Relaxed structures: Fm-3m MgO(100) on Pm-3m PbTiO3(100)

8 cells of MgO(100) on 5 of PbTiO3(100), with [010] along [012]; the film is strained by +5.0% and +5.0% in the plane and −2.4% along its normal. The learned potential PET-MAD placed the film on the substrate, for up to three pairs of terminations. DFT then relaxed up to 6 Å on each side of the interface, with the rest of the substrate held and the rest of the film rigid, and the same atoms of each slab alone.

The interface (72 Mg, 147 O, 25 Pb and 25 Ti atoms), relaxed in r2SCAN+rVV10:
269
Lattice="3.9296 7.8592 0 -7.8592 3.9296 0 0 0 50.4" pbc="T T F"
O -2.101 1.958 7.04
O -6.03 5.888 7.04
O -2.101 5.888 7.04
O 1.829 5.888 7.04
O -2.101 9.817 7.04
Pb -7.421 3.977 7.054
Pb -3.491 3.977 7.054
Pb 0.438 3.977 7.054
Pb -3.491 7.907 7.054
Pb 0.438 7.907 7.054
Ti -1.837 1.986 8.914
O -6.017 3.921 8.923
O -2.087 3.921 8.923
O 1.842 3.921 8.923
Ti -5.766 5.916 8.914
Ti -1.837 5.916 8.914
Ti 2.093 5.916 8.914
O -2.087 7.851 8.923
O 1.842 7.851 8.923
Ti -1.837 9.846 8.914
O -0.039 1.934 8.961
O -3.969 5.864 8.961
O -0.039 5.864 8.961
O -3.969 9.793 8.961
O -0.039 9.793 8.961
O -2.051 1.951 10.936
O -5.981 5.88 10.936
O -2.051 5.88 10.936
O 1.879 5.88 10.936
O -2.051 9.81 10.936
Pb -7.649 3.962 10.968
Pb -3.72 3.962 10.968
Pb 0.21 3.962 10.968
Pb -3.72 7.891 10.968
Pb 0.21 7.891 10.968
O -3.93 1.965 12.897
Ti -1.965 1.965 12.897
O 0 1.965 12.897
O -5.894 3.93 12.897
O -1.965 3.93 12.897
O 1.965 3.93 12.897
Ti -5.894 5.894 12.897
O -3.93 5.894 12.897
Ti -1.965 5.894 12.897
O 0 5.894 12.897
Ti 1.965 5.894 12.897
O -1.965 7.859 12.897
O 1.965 7.859 12.897
O -3.93 9.824 12.897
Ti -1.965 9.824 12.897
Pb 0 0 14.862
O -1.965 1.965 14.862
Pb -3.93 3.93 14.862
Pb 0 3.93 14.862
O -5.894 5.894 14.862
O -1.965 5.894 14.862
O 1.965 5.894 14.862
Pb -3.93 7.859 14.862
Pb 0 7.859 14.862
O -1.965 9.824 14.862
O -3.93 1.965 16.826
Ti -1.965 1.965 16.826
O 0 1.965 16.826
O -5.894 3.93 16.826
O -1.965 3.93 16.826
O 1.965 3.93 16.826
Ti -5.894 5.894 16.826
O -3.93 5.894 16.826
Ti -1.965 5.894 16.826
O 0 5.894 16.826
Ti 1.965 5.894 16.826
O -1.965 7.859 16.826
O 1.965 7.859 16.826
O -3.93 9.824 16.826
Ti -1.965 9.824 16.826
Pb 0 0 18.791
O -1.965 1.965 18.791
Pb -3.93 3.93 18.791
Pb 0 3.93 18.791
O -5.894 5.894 18.791
O -1.965 5.894 18.791
O 1.965 5.894 18.791
Pb -3.93 7.859 18.791
Pb 0 7.859 18.791
O -1.965 9.824 18.791
O -0.013 2.008 20.649
Ti -1.889 1.897 20.741
O 1.962 3.981 20.7
O -4.004 5.949 20.682
O -1.997 7.885 20.683
O 1.858 7.868 20.664
Ti -1.912 9.773 20.732
O -3.909 9.857 20.748
O -3.925 1.971 20.769
O -5.913 3.965 20.8
Ti -5.907 5.84 20.756
Ti 2.107 5.831 20.773
Ti -2.011 5.907 20.773
O -0.083 5.952 20.834
O -2.082 3.926 20.861
Pb 0.241 7.669 22.428
Pb -0.071 3.907 22.599
Pb -3.912 3.957 22.638
O -2.311 6.007 22.681
O 1.962 6.028 22.724
O -1.829 9.696 22.718
O -1.749 1.729 22.764
O -5.876 6.199 22.804
Pb -4.005 7.753 22.808
Pb -3.686 11.363 23.365
O -2.151 3.893 24.192
O -0.181 5.578 24.313
Ti -1.372 9.207 24.476
Ti -1.785 1.996 24.628
Ti -2.185 5.642 24.715
O -0.031 2.878 24.806
Ti 1.45 5.987 24.819
Ti -6.025 6.304 24.805
O -3.672 2.163 24.867
O -4.042 5.97 24.898
O -1.611 7.469 24.936
O 2.049 7.846 24.893
O -5.43 8.404 24.918
O -6.535 4.654 25.011
O -2.78 9.931 25.15
O -2.024 5.173 26.645
Mg -0.275 3.793 26.722
O 0.994 5.92 26.744
O -1.538 2.031 26.764
Mg -3.494 2.741 26.93
O -6.118 6.663 26.864
Mg -6.933 4.623 26.981
Mg -4.137 5.866 27
Mg -1.369 7.119 27.003
Mg 1.84 7.859 26.983
Mg -4.971 8.793 26.966
O -0.437 8.829 27.122
Mg -2.355 9.8 27.134
O -5.075 3.887 27.165
O -3.257 7.836 27.194
O -4.185 10.817 27.177
O -0.266 3.906 28.864
Mg -1.271 1.974 28.982
O -3.149 2.949 29.035
O -7.173 4.943 29.031
Mg -2.173 4.894 29.008
Mg 0.746 5.853 28.965
Mg -6.179 6.825 28.984
O -1.191 6.791 29.038
O 1.686 7.861 29.033
O -5.243 8.774 29.045
Mg -5.101 3.896 29.111
O -4.136 5.844 29.062
Mg -3.247 7.822 29.129
Mg -0.272 8.795 29.09
Mg -4.2 10.808 29.119
O -2.248 9.808 29.155
O -1.234 1.962 31.077
Mg -3.169 2.927 31.093
O -5.157 3.917 31.117
Mg -0.253 3.903 31.073
Mg -7.147 4.917 31.086
O -2.188 4.875 31.085
O 0.72 5.849 31.075
Mg -4.18 5.862 31.1
Mg -1.218 6.82 31.092
O -6.173 6.852 31.076
O -3.213 7.816 31.122
Mg 1.701 7.839 31.09
Mg -5.211 8.803 31.093
O -0.246 8.809 31.11
Mg -2.224 9.8 31.128
O -4.214 10.793 31.117
Mg -1.239 1.938 33.143
O -3.204 2.921 33.143
Mg -5.169 3.903 33.143
O -0.257 3.903 33.143
O -7.134 4.886 33.143
Mg -2.222 4.886 33.143
O -4.186 5.868 33.143
Mg 0.726 5.868 33.143
Mg -6.151 6.85 33.143
O -1.239 6.85 33.143
Mg -3.204 7.833 33.143
O 1.708 7.833 33.143
O -5.169 8.815 33.143
Mg -0.257 8.815 33.143
O -2.222 9.797 33.143
Mg -4.186 10.78 33.143
O -1.239 1.938 35.185
Mg -3.204 2.921 35.185
O -5.169 3.903 35.185
Mg -0.257 3.903 35.185
Mg -7.134 4.886 35.185
O -2.222 4.886 35.185
Mg -4.186 5.868 35.185
O 0.726 5.868 35.185
O -6.151 6.85 35.185
Mg -1.239 6.85 35.185
O -3.204 7.833 35.185
Mg 1.708 7.833 35.185
Mg -5.169 8.815 35.185
O -0.257 8.815 35.185
Mg -2.222 9.797 35.185
O -4.186 10.78 35.185
Mg -1.239 1.938 37.227
O -3.204 2.921 37.227
Mg -5.169 3.903 37.227
O -0.257 3.903 37.227
O -7.134 4.886 37.227
Mg -2.222 4.886 37.227
O -4.186 5.868 37.227
Mg 0.726 5.868 37.227
Mg -6.151 6.85 37.227
O -1.239 6.85 37.227
Mg -3.204 7.833 37.227
O 1.708 7.833 37.227
O -5.169 8.815 37.227
Mg -0.257 8.815 37.227
O -2.222 9.797 37.227
Mg -4.186 10.78 37.227
O -1.24 1.938 39.262
Mg -3.209 2.92 39.274
O -5.17 3.902 39.262
Mg -0.262 3.903 39.274
Mg -7.139 4.885 39.274
O -2.223 4.885 39.262
Mg -4.192 5.867 39.274
O 0.724 5.867 39.262
O -6.152 6.85 39.262
Mg -1.245 6.85 39.274
O -3.205 7.832 39.262
Mg 1.703 7.832 39.274
Mg -5.174 8.815 39.274
O -0.258 8.814 39.262
Mg -2.227 9.797 39.274
O -4.188 10.779 39.262
Mg -1.239 1.94 41.322
O -3.208 2.92 41.304
Mg -5.168 3.905 41.322
O -0.26 3.902 41.304
O -7.137 4.885 41.304
Mg -2.221 4.888 41.322
O -4.19 5.867 41.304
Mg 0.726 5.87 41.322
O -1.243 6.849 41.304
Mg -6.151 6.852 41.322
Mg -3.204 7.835 41.322
O 1.704 7.832 41.304
O -5.172 8.814 41.304
Mg -0.256 8.817 41.322
O -2.225 9.796 41.304
Mg -4.186 10.782 41.322
O -1.241 1.938 43.383
Mg -3.205 2.921 43.355
O -5.171 3.903 43.383
Mg -0.258 3.903 43.355
Mg -7.135 4.886 43.355
O -2.224 4.885 43.383
Mg -4.188 5.868 43.355
O 0.723 5.868 43.383
O -6.153 6.85 43.383
Mg -1.241 6.85 43.355
O -3.206 7.832 43.383
Mg 1.707 7.833 43.355
Mg -5.17 8.815 43.355
O -0.259 8.815 43.383
Mg -2.223 9.798 43.355
O -4.189 10.78 43.383

The strained slab of Fm-3m MgO(100) alone (72 Mg and 72 O atoms), relaxed in r2SCAN+rVV10:
144
Lattice="3.9296 7.8592 0 -7.8592 3.9296 0 0 0 30.24" pbc="T T F"
O -1.231 1.941 6.913
O -5.16 3.906 6.913
O -2.213 4.888 6.913
O 0.734 5.87 6.913
O -6.143 6.853 6.913
O -3.195 7.835 6.913
O -0.248 8.818 6.913
O -4.178 10.782 6.913
Mg -3.195 2.923 6.962
Mg -0.248 3.905 6.962
Mg -7.125 4.888 6.962
Mg -4.178 5.87 6.962
Mg -1.231 6.853 6.962
Mg 1.717 7.835 6.962
Mg -5.16 8.817 6.962
Mg -2.213 9.8 6.962
Mg -1.231 1.941 8.981
O -3.195 2.923 8.99
Mg -5.16 3.905 8.981
O -0.248 3.906 8.99
O -7.125 4.888 8.99
Mg -2.213 4.888 8.981
O -4.177 5.87 8.99
Mg 0.734 5.87 8.981
Mg -6.143 6.853 8.981
O -1.23 6.853 8.99
Mg -3.195 7.835 8.981
O 1.717 7.835 8.99
O -5.16 8.818 8.99
Mg -0.248 8.817 8.981
O -2.213 9.8 8.99
Mg -4.178 10.782 8.981
O -1.23 1.941 11.031
Mg -3.195 2.923 11.034
O -5.16 3.906 11.031
Mg -0.248 3.906 11.034
Mg -7.125 4.888 11.034
O -2.212 4.888 11.031
Mg -4.177 5.87 11.034
O 0.735 5.87 11.031
O -6.142 6.853 11.031
Mg -1.23 6.853 11.034
O -3.195 7.835 11.031
Mg 1.717 7.835 11.034
Mg -5.16 8.818 11.034
O -0.248 8.818 11.031
Mg -2.212 9.8 11.034
O -4.177 10.782 11.031
Mg -1.23 1.941 13.078
O -3.194 2.923 13.078
Mg -5.159 3.906 13.078
O -0.247 3.906 13.078
O -7.124 4.888 13.078
Mg -2.212 4.888 13.078
O -4.177 5.87 13.078
Mg 0.735 5.87 13.078
Mg -6.142 6.853 13.078
O -1.23 6.853 13.078
Mg -3.194 7.835 13.078
O 1.718 7.835 13.078
O -5.159 8.818 13.078
Mg -0.247 8.818 13.078
O -2.212 9.8 13.078
Mg -4.177 10.782 13.078
O -1.23 1.941 15.12
Mg -3.194 2.923 15.12
O -5.159 3.906 15.12
Mg -0.247 3.906 15.12
Mg -7.124 4.888 15.12
O -2.212 4.888 15.12
Mg -4.177 5.87 15.12
O 0.735 5.87 15.12
O -6.142 6.853 15.12
Mg -1.23 6.853 15.12
O -3.194 7.835 15.12
Mg 1.718 7.835 15.12
Mg -5.159 8.818 15.12
O -0.247 8.818 15.12
Mg -2.212 9.8 15.12
O -4.177 10.782 15.12
Mg -1.23 1.941 17.162
O -3.194 2.923 17.162
Mg -5.159 3.906 17.162
O -0.247 3.906 17.162
O -7.124 4.888 17.162
Mg -2.212 4.888 17.162
O -4.177 5.87 17.162
Mg 0.735 5.87 17.162
Mg -6.142 6.853 17.162
O -1.23 6.853 17.162
Mg -3.194 7.835 17.162
O 1.718 7.835 17.162
O -5.159 8.818 17.162
Mg -0.247 8.818 17.162
O -2.212 9.8 17.162
Mg -4.177 10.782 17.162
O -1.231 1.94 19.197
Mg -3.2 2.923 19.209
O -5.16 3.905 19.197
Mg -0.253 3.905 19.209
Mg -7.129 4.888 19.209
O -2.213 4.887 19.197
Mg -4.182 5.87 19.209
O 0.734 5.87 19.197
O -6.143 6.852 19.197
Mg -1.235 6.852 19.209
O -3.196 7.835 19.197
Mg 1.712 7.835 19.209
Mg -5.165 8.817 19.209
O -0.248 8.817 19.197
Mg -2.217 9.8 19.209
O -4.178 10.782 19.197
O -3.198 2.922 21.239
O -0.251 3.905 21.239
O -7.128 4.887 21.239
O -4.18 5.869 21.239
O -1.233 6.852 21.239
O 1.714 7.834 21.239
O -5.163 8.817 21.239
O -2.216 9.799 21.239
Mg -1.229 1.943 21.257
Mg -5.159 3.908 21.257
Mg -2.212 4.89 21.257
Mg 0.736 5.872 21.257
Mg -6.141 6.855 21.257
Mg -3.194 7.837 21.257
Mg -0.247 8.819 21.257
Mg -4.176 10.784 21.257
O -1.232 1.94 23.318
Mg -3.196 2.923 23.29
O -5.161 3.905 23.318
Mg -0.249 3.906 23.29
Mg -7.125 4.888 23.29
O -2.214 4.888 23.318
Mg -4.178 5.87 23.29
O 0.733 5.87 23.318
O -6.144 6.853 23.318
Mg -1.231 6.853 23.29
O -3.197 7.835 23.318
Mg 1.716 7.835 23.29
Mg -5.161 8.818 23.29
O -0.249 8.817 23.318
Mg -2.213 9.8 23.29
O -4.179 10.782 23.318

The interface (72 Mg, 147 O, 25 Pb and 25 Ti atoms), relaxed in r2SCAN+rVV10:
269
Lattice="3.9296 7.8592 0 -7.8592 3.9296 0 0 0 50.4" pbc="T T F"
O -3.872 2.022 6.908
O 0.057 2.022 6.908
O -5.832 3.98 6.913
O -1.902 3.98 6.913
O -3.872 5.951 6.908
O 0.057 5.951 6.908
O -5.832 7.91 6.913
O -1.902 7.91 6.913
O 2.028 7.91 6.913
O -3.872 9.881 6.908
Ti -2.044 1.895 7.053
Ti -5.974 5.824 7.053
Ti -2.044 5.824 7.053
Ti 1.885 5.824 7.053
Ti -2.044 9.754 7.053
Pb -4.052 3.829 8.744
Pb -0.123 3.829 8.744
Pb -4.052 7.758 8.744
Pb -0.123 7.758 8.744
Pb 3.807 7.758 8.744
O -1.912 2.011 8.877
O -5.841 5.941 8.877
O -1.912 5.941 8.877
O 2.018 5.941 8.877
O -1.912 9.871 8.877
Ti -2.035 1.903 10.898
O -3.887 2.012 10.875
O 0.042 2.012 10.875
O -5.838 3.965 10.877
O -1.908 3.965 10.877
Ti -5.965 5.833 10.898
Ti -2.035 5.833 10.898
Ti 1.895 5.833 10.898
O -3.887 5.941 10.875
O 0.043 5.941 10.875
O -5.838 7.894 10.877
O -1.908 7.894 10.877
O 2.021 7.894 10.877
Ti -2.035 9.762 10.898
O -3.887 9.871 10.875
Pb 0 0 12.818
O -1.965 1.965 12.818
Pb -3.93 3.93 12.818
Pb 0 3.93 12.818
O -5.894 5.894 12.818
O -1.965 5.894 12.818
O 1.965 5.894 12.818
Pb -3.93 7.859 12.818
Pb 0 7.859 12.818
O -1.965 9.824 12.818
O -3.93 1.965 14.783
Ti -1.965 1.965 14.783
O 0 1.965 14.783
O -5.894 3.93 14.783
O -1.965 3.93 14.783
O 1.965 3.93 14.783
Ti -5.894 5.894 14.783
O -3.93 5.894 14.783
Ti -1.965 5.894 14.783
O 0 5.894 14.783
Ti 1.965 5.894 14.783
O -1.965 7.859 14.783
O 1.965 7.859 14.783
O -3.93 9.824 14.783
Ti -1.965 9.824 14.783
Pb 0 0 16.747
O -1.965 1.965 16.747
Pb -3.93 3.93 16.747
Pb 0 3.93 16.747
O -5.894 5.894 16.747
O -1.965 5.894 16.747
O 1.965 5.894 16.747
Pb -3.93 7.859 16.747
Pb 0 7.859 16.747
O -1.965 9.824 16.747
O -3.93 1.965 18.712
Ti -1.965 1.965 18.712
O 0 1.965 18.712
O -5.894 3.93 18.712
O -1.965 3.93 18.712
O 1.965 3.93 18.712
Ti -5.894 5.894 18.712
O -3.93 5.894 18.712
Ti -1.965 5.894 18.712
O 0 5.894 18.712
Ti 1.965 5.894 18.712
O -1.965 7.859 18.712
O 1.965 7.859 18.712
O -3.93 9.824 18.712
Ti -1.965 9.824 18.712
Pb -0.119 3.949 20.606
Pb -4.095 4.022 20.644
Pb -0.115 8.036 20.648
Pb -0.106 0.133 20.67
O -1.905 1.901 20.676
O -5.831 5.829 20.671
O -1.943 5.82 20.664
O 2.022 5.895 20.672
Pb -4.01 8.021 20.664
O -1.916 9.784 20.673
O 0.061 1.886 22.612
O -1.931 3.891 22.611
Ti -2.01 5.93 22.573
O 0.018 5.876 22.596
Ti 1.864 5.963 22.614
O -1.905 7.773 22.593
O -5.831 7.875 22.577
Ti -2.076 2.044 22.734
O -3.887 5.788 22.672
Ti -5.969 5.99 22.718
O 2.068 7.841 22.698
O -3.924 9.771 22.671
O 0.024 9.764 22.685
O -5.815 3.921 22.792
Ti -2.006 9.907 22.782
Pb -0.062 3.993 24.479
Pb -3.991 4.396 24.492
Pb 3.592 8.002 24.487
Pb -4.191 8.225 24.544
O -1.675 1.975 24.603
O -1.833 5.72 24.641
O -5.754 6.087 24.612
Pb -0.397 7.697 24.553
O -1.994 9.502 24.552
O 1.897 5.85 24.653
Mg 1.517 6.025 26.909
O 0.301 3.983 26.968
Mg -1.8 5.188 27.005
Mg -5.68 6.698 26.998
Mg -0.864 2.091 27.106
O -3.728 5.954 27.118
O -0.757 7.125 27.067
O 2.252 8.005 27.102
O -4.453 9.048 27.085
O -2.71 3.102 27.192
O -6.599 4.91 27.195
Mg -2.589 8.127 27.233
Mg 0.295 9.057 27.247
Mg -4.638 3.978 27.323
O -1.612 9.978 27.306
Mg -3.496 10.916 27.266
Mg 0.303 4.073 29.088
O -1.65 5.075 29.128
O 1.292 5.998 29.092
O -5.625 6.998 29.13
O -0.703 2.11 29.169
Mg -2.617 3.126 29.22
Mg -6.628 5.054 29.223
Mg -3.658 6.04 29.181
Mg -0.653 6.977 29.155
O -2.666 7.975 29.219
Mg 2.256 7.962 29.179
Mg -4.642 8.938 29.165
O 0.315 8.944 29.238
O -4.61 4.067 29.284
Mg -1.65 9.946 29.296
O -3.651 10.929 29.25
Mg -0.69 2.111 31.234
O -2.632 3.09 31.249
O 0.295 4.068 31.209
Mg -1.651 5.054 31.224
O -3.635 6.032 31.239
Mg 1.274 6.005 31.221
Mg -5.619 7.014 31.226
O -0.675 6.986 31.228
Mg -2.66 7.97 31.247
O 2.254 7.975 31.239
O -4.64 8.957 31.232
Mg -4.61 4.078 31.269
O -6.598 5.059 31.251
Mg 0.313 8.95 31.253
O -1.671 9.94 31.276
Mg -3.658 10.929 31.257
O -0.69 2.094 33.288
Mg -2.655 3.076 33.288
O -4.619 4.058 33.288
Mg 0.293 4.058 33.288
Mg -6.584 5.041 33.288
O -1.672 5.041 33.288
Mg -3.637 6.023 33.288
O 1.275 6.023 33.288
O -5.602 7.005 33.288
Mg -0.69 7.005 33.288
O -2.655 7.988 33.288
Mg 2.257 7.988 33.288
Mg -4.619 8.97 33.288
O 0.293 8.97 33.288
Mg -1.672 9.953 33.288
O -3.637 10.935 33.288
Mg -0.69 2.094 35.33
O -2.655 3.076 35.33
Mg -4.619 4.058 35.33
O 0.293 4.058 35.33
O -6.584 5.041 35.33
Mg -1.672 5.041 35.33
O -3.637 6.023 35.33
Mg 1.275 6.023 35.33
Mg -5.602 7.005 35.33
O -0.69 7.005 35.33
Mg -2.655 7.988 35.33
O 2.257 7.988 35.33
O -4.619 8.97 35.33
Mg 0.293 8.97 35.33
O -1.672 9.953 35.33
Mg -3.637 10.935 35.33
O -0.69 2.094 37.372
Mg -2.655 3.076 37.372
O -4.619 4.058 37.372
Mg 0.293 4.058 37.372
Mg -6.584 5.041 37.372
O -1.672 5.041 37.372
Mg -3.637 6.023 37.372
O 1.275 6.023 37.372
O -5.602 7.005 37.372
Mg -0.69 7.005 37.372
O -2.655 7.988 37.372
Mg 2.257 7.988 37.372
Mg -4.619 8.97 37.372
O 0.293 8.97 37.372
Mg -1.672 9.953 37.372
O -3.637 10.935 37.372
Mg -0.695 2.093 39.419
O -2.656 3.075 39.407
Mg -4.625 4.058 39.419
O 0.292 4.058 39.407
O -6.585 5.04 39.407
Mg -1.678 5.04 39.419
O -3.638 6.022 39.407
Mg 1.27 6.023 39.419
Mg -5.607 7.005 39.419
O -0.691 7.005 39.407
Mg -2.66 7.987 39.419
O 2.256 7.987 39.407
O -4.621 8.97 39.407
Mg 0.287 8.97 39.419
O -1.673 9.952 39.407
Mg -3.642 10.935 39.419
O -0.693 2.092 41.449
O -4.623 4.057 41.449
O -1.676 5.04 41.449
O 1.271 6.022 41.449
O -5.605 7.005 41.449
O -2.658 7.987 41.449
O 0.289 8.969 41.449
O -3.641 10.934 41.449
Mg -2.654 3.078 41.467
Mg 0.293 4.06 41.467
Mg -6.584 5.043 41.467
Mg -3.637 6.025 41.467
Mg -0.689 7.007 41.467
Mg 2.258 7.99 41.467
Mg -4.619 8.972 41.467
Mg -1.672 9.955 41.467
Mg -0.691 2.094 43.5
O -2.657 3.076 43.528
Mg -4.621 4.058 43.5
O 0.29 4.058 43.528
O -6.586 5.04 43.528
Mg -1.674 5.041 43.5
O -3.639 6.023 43.528
Mg 1.274 6.023 43.5
Mg -5.603 7.006 43.5
O -0.692 7.005 43.528
Mg -2.656 7.988 43.5
O 2.255 7.987 43.528
O -4.622 8.97 43.528
Mg 0.291 8.97 43.5
O -1.674 9.952 43.528
Mg -3.639 10.935 43.5
